Relaxed structures: Aea2 Si2CN4(100) on Fm-3m KI(100)

3 cells of Si2CN4(100) on 4 of KI(100), with [013] along [011]; the film is strained by +0.6% and −3.3% in the plane and +0.4% along its normal. The learned potential PET-MAD placed the film on the substrate, for up to three pairs of terminations. DFT then relaxed up to 6 Å on each side of the interface, with the rest of the substrate held and the rest of the film rigid, and the same atoms of each slab alone.

The interface (21 C, 24 I, 24 K, 84 N and 42 Si atoms), relaxed in r2SCAN+rVV10:
195
Lattice="9.9177 0 0 0 9.9177 0 0 0 51.2" pbc="T T F"
I 0.001 0.001 6.626
I 4.96 0.001 6.626
I 0.001 4.96 6.626
I 4.96 4.96 6.626
K 2.482 2.482 6.661
K 7.441 2.482 6.661
K 2.482 7.441 6.661
K 7.441 7.441 6.661
K 0.012 0.009 10.133
K 4.971 0.009 10.133
I 2.476 2.48 10.149
I 7.435 2.48 10.149
K 0.012 4.968 10.133
K 4.971 4.968 10.133
I 2.476 7.439 10.149
I 7.435 7.439 10.149
I 0 0 13.646
I 4.959 0 13.646
K 2.479 2.479 13.646
K 7.438 2.479 13.646
I 0 4.959 13.646
I 4.959 4.959 13.646
K 2.479 7.438 13.646
K 7.438 7.438 13.646
K 0 0 17.152
K 4.959 0 17.152
I 2.479 2.479 17.152
I 7.438 2.479 17.152
K 0 4.959 17.152
K 4.959 4.959 17.152
I 2.479 7.438 17.152
I 7.438 7.438 17.152
K 7.45 2.493 20.535
I 4.919 5.022 20.618
K 2.453 7.472 20.618
K 2.46 2.493 20.674
I 0.025 5.008 20.697
K 7.456 7.473 20.656
I 4.923 9.908 20.652
I 0.02 0.006 20.779
I 7.316 2.626 23.826
I 2.436 2.529 24.121
K 5.021 5.002 24.079
I 7.478 7.524 24.085
K 4.977 0.13 24.159
K 0.039 5.059 24.307
I 2.68 7.546 24.645
K 9.623 0.316 24.694
N 1.534 5.407 26.895
N 5.062 8.806 26.908
N 8.328 2.118 27.03
N 4.379 5.539 26.968
Si 2.871 6.342 26.998
C 5.182 4.676 27.271
N 2.763 0.432 27.41
N 6.037 3.855 27.491
N 9.262 7.038 27.536
C 8.556 7.992 27.538
N 7.91 9.036 27.532
Si 6.346 9.578 27.497
C 1.982 1.323 27.56
Si 9.62 2.89 27.604
N 1.233 2.278 27.695
Si 3.773 9.051 27.95
Si 7.021 2.541 28.007
Si 0.4 5.756 28.029
N 2.816 7.641 28.171
N 6.064 1.139 28.272
N 9.344 4.388 28.332
N 0.96 6.189 29.617
N 4.267 9.482 29.585
N 7.537 2.898 29.653
Si 1.926 7.586 29.682
Si 5.178 1.003 29.763
Si 8.466 4.313 29.821
N 0.966 9 29.871
N 4.234 2.376 30.018
N 7.573 5.718 30.081
C 3.367 3.184 30.247
C 0.092 9.787 30.164
C 6.681 6.51 30.264
N 9.171 0.702 30.43
N 5.838 7.352 30.427
N 2.542 4.032 30.464
Si 7.812 1.668 30.824
Si 1.192 4.999 30.826
Si 4.486 8.305 30.82
N 6.373 0.763 30.989
N 9.683 4.084 31.01
N 3.057 7.399 30.982
N 8.023 2.428 32.358
N 1.411 5.734 32.358
N 4.717 9.04 32.358
Si 6.142 0.03 32.528
Si 9.448 3.336 32.528
Si 2.836 6.642 32.528
N 0.803 2.274 32.875
N 4.109 5.58 32.875
N 7.415 8.886 32.875
C 1.72 1.53 33.057
C 5.026 4.836 33.057
C 8.332 8.142 33.057
N 2.674 0.82 33.217
N 5.979 4.126 33.217
N 9.285 7.432 33.217
Si 6.825 2.688 33.559
Si 0.213 5.994 33.559
Si 3.519 9.3 33.559
N 5.919 1.254 33.72
N 9.225 4.56 33.72
N 2.613 7.866 33.72
N 7.57 2.886 35.107
N 0.958 6.192 35.107
N 4.264 9.498 35.107
Si 5.172 1.017 35.259
Si 8.478 4.323 35.259
Si 1.866 7.628 35.259
N 4.336 2.461 35.596
N 7.642 5.767 35.596
N 1.03 9.073 35.596
C 3.371 3.169 35.766
C 6.677 6.475 35.766
C 0.065 9.781 35.766
N 9.061 0.606 35.944
N 2.45 3.912 35.944
N 5.755 7.218 35.944
Si 7.793 1.671 36.301
Si 1.181 4.977 36.301
Si 4.487 8.283 36.301
N 6.37 0.756 36.458
N 9.676 4.062 36.458
N 3.064 7.368 36.458
N 8.023 2.428 37.825
N 1.411 5.734 37.825
N 4.717 9.04 37.825
Si 6.142 0.03 37.995
Si 9.448 3.336 37.995
Si 2.836 6.642 37.995
N 0.803 2.274 38.341
N 4.109 5.58 38.341
N 7.415 8.886 38.341
C 1.72 1.53 38.524
C 5.026 4.836 38.524
C 8.332 8.142 38.524
N 2.674 0.82 38.684
N 5.979 4.126 38.684
N 9.285 7.432 38.684
Si 6.825 2.688 39.025
Si 0.213 5.994 39.025
Si 3.519 9.3 39.025
N 5.919 1.254 39.187
N 9.225 4.56 39.187
N 2.613 7.866 39.187
N 7.592 2.89 40.555
N 0.98 6.196 40.555
N 4.286 9.502 40.555
Si 5.187 1.019 40.731
Si 8.493 4.325 40.731
Si 1.881 7.63 40.731
N 4.258 2.393 41.114
N 7.564 5.699 41.114
N 0.952 9.005 41.114
C 3.388 3.199 41.324
C 6.694 6.505 41.324
C 0.082 9.811 41.324
N 9.185 0.75 41.555
N 2.573 4.056 41.555
N 5.879 7.361 41.555
Si 7.809 1.706 41.789
Si 1.197 5.012 41.789
Si 4.503 8.318 41.789
N 6.391 0.771 41.93
N 9.697 4.077 41.93
N 3.085 7.383 41.93
N 7.897 2.599 43.28
N 1.285 5.905 43.28
N 4.591 9.211 43.28
Si 5.972 0.265 43.566
Si 9.278 3.57 43.566
Si 2.666 6.876 43.566
N 2.55 1.075 44.066
C 1.548 1.777 44.077
N 0.636 2.538 44.081
Si 6.414 2.819 44.073
N 5.856 4.381 44.066
C 4.854 5.083 44.077
N 3.942 5.844 44.081
Si 9.72 6.125 44.073
N 9.162 7.687 44.066
C 8.16 8.389 44.077
N 7.248 9.149 44.081
Si 3.108 9.431 44.073
N 5.624 1.522 44.601
N 8.93 4.828 44.601
N 2.319 8.134 44.601

The strained slab of Aea2 Si2CN4(100) alone (21 C, 84 N and 42 Si atoms), relaxed in r2SCAN+rVV10:
147
Lattice="9.9177 0 0 0 9.9177 0 0 0 30.72" pbc="T T F"
N 8.33 2.117 6.528
N 1.718 5.423 6.528
N 5.024 8.729 6.528
N 2.753 0.425 7.024
C 1.988 1.339 7.026
N 1.27 2.327 7.016
Si 9.636 2.899 7.039
N 6.059 3.731 7.024
C 5.294 4.645 7.026
N 4.575 5.633 7.016
Si 3.025 6.205 7.039
N 9.365 7.037 7.024
C 8.6 7.951 7.026
N 7.881 8.939 7.015
Si 6.33 9.511 7.039
Si 7.075 2.457 7.568
Si 0.464 5.763 7.568
Si 3.769 9.069 7.568
N 6.116 1.066 7.858
N 9.421 4.372 7.858
N 2.81 7.678 7.858
N 7.58 2.884 9.199
N 0.968 6.189 9.199
N 4.274 9.495 9.199
Si 5.203 0.998 9.339
Si 8.509 4.304 9.339
Si 1.898 7.61 9.339
N 4.265 2.395 9.55
N 7.571 5.701 9.55
N 0.959 9.007 9.55
C 3.389 3.188 9.804
C 6.695 6.494 9.804
C 0.083 9.8 9.804
N 9.165 0.718 10.04
N 2.553 4.024 10.04
N 5.859 7.33 10.04
Si 7.814 1.69 10.411
Si 1.202 4.996 10.411
Si 4.508 8.302 10.411
N 6.378 0.788 10.585
N 9.684 4.094 10.585
N 3.072 7.4 10.585
N 8.032 2.437 11.945
N 1.42 5.743 11.945
N 4.726 9.049 11.945
Si 6.151 0.04 12.115
Si 9.457 3.345 12.115
Si 2.845 6.651 12.115
N 0.812 2.283 12.461
N 4.118 5.589 12.461
N 7.424 8.895 12.461
C 1.73 1.54 12.644
C 5.035 4.846 12.644
C 8.341 8.151 12.644
N 2.683 0.829 12.804
N 5.988 4.135 12.804
N 9.294 7.441 12.804
Si 6.834 2.697 13.145
Si 0.222 6.003 13.145
Si 3.528 9.309 13.145
N 5.928 1.263 13.307
N 9.234 4.569 13.307
N 2.622 7.875 13.307
N 7.579 2.896 14.694
N 0.967 6.202 14.694
N 4.273 9.508 14.694
Si 5.181 1.026 14.846
Si 8.487 4.332 14.846
Si 1.875 7.638 14.846
N 4.345 2.47 15.183
N 7.651 5.776 15.183
N 1.039 9.082 15.183
C 3.38 3.178 15.352
C 6.686 6.484 15.352
C 0.074 9.79 15.352
N 9.07 0.616 15.532
N 2.459 3.921 15.532
N 5.765 7.227 15.532
Si 7.802 1.68 15.888
Si 1.19 4.986 15.888
Si 4.496 8.292 15.888
N 6.379 0.766 16.044
N 9.685 4.072 16.044
N 3.073 7.377 16.044
N 8.032 2.437 17.412
N 1.42 5.743 17.412
N 4.726 9.049 17.412
Si 6.151 0.04 17.582
Si 9.457 3.345 17.582
Si 2.845 6.651 17.582
N 0.812 2.283 17.928
N 4.118 5.589 17.928
N 7.424 8.895 17.928
C 1.73 1.54 18.111
C 5.035 4.846 18.111
C 8.341 8.151 18.111
N 2.683 0.829 18.271
N 5.988 4.135 18.271
N 9.294 7.441 18.271
Si 6.834 2.697 18.612
Si 0.222 6.003 18.612
Si 3.528 9.309 18.612
N 5.928 1.263 18.773
N 9.234 4.569 18.773
N 2.622 7.875 18.773
N 7.601 2.899 20.142
N 0.989 6.205 20.142
N 4.295 9.511 20.142
Si 5.196 1.028 20.318
Si 8.502 4.334 20.318
Si 1.89 7.64 20.318
N 4.267 2.403 20.701
N 7.573 5.709 20.701
N 0.961 9.014 20.701
C 3.397 3.208 20.911
C 6.703 6.514 20.911
C 0.091 9.82 20.911
N 9.194 0.759 21.142
N 2.583 4.065 21.142
N 5.888 7.371 21.142
Si 7.818 1.716 21.376
Si 1.206 5.022 21.376
Si 4.512 8.328 21.376
N 6.4 0.78 21.517
N 9.706 4.086 21.517
N 3.094 7.392 21.517
N 7.906 2.608 22.867
N 1.294 5.914 22.867
N 4.601 9.22 22.867
Si 5.981 0.274 23.153
Si 9.287 3.58 23.153
Si 2.675 6.885 23.153
N 2.559 1.085 23.652
C 1.557 1.786 23.663
N 0.645 2.547 23.668
Si 6.423 2.828 23.66
N 5.865 4.391 23.652
C 4.863 5.092 23.663
N 3.951 5.853 23.668
Si 9.729 6.134 23.66
N 9.171 7.696 23.652
C 8.169 8.398 23.663
N 7.257 9.159 23.668
Si 3.117 9.44 23.66
N 5.634 1.532 24.188
N 8.94 4.838 24.188
N 2.328 8.143 24.188
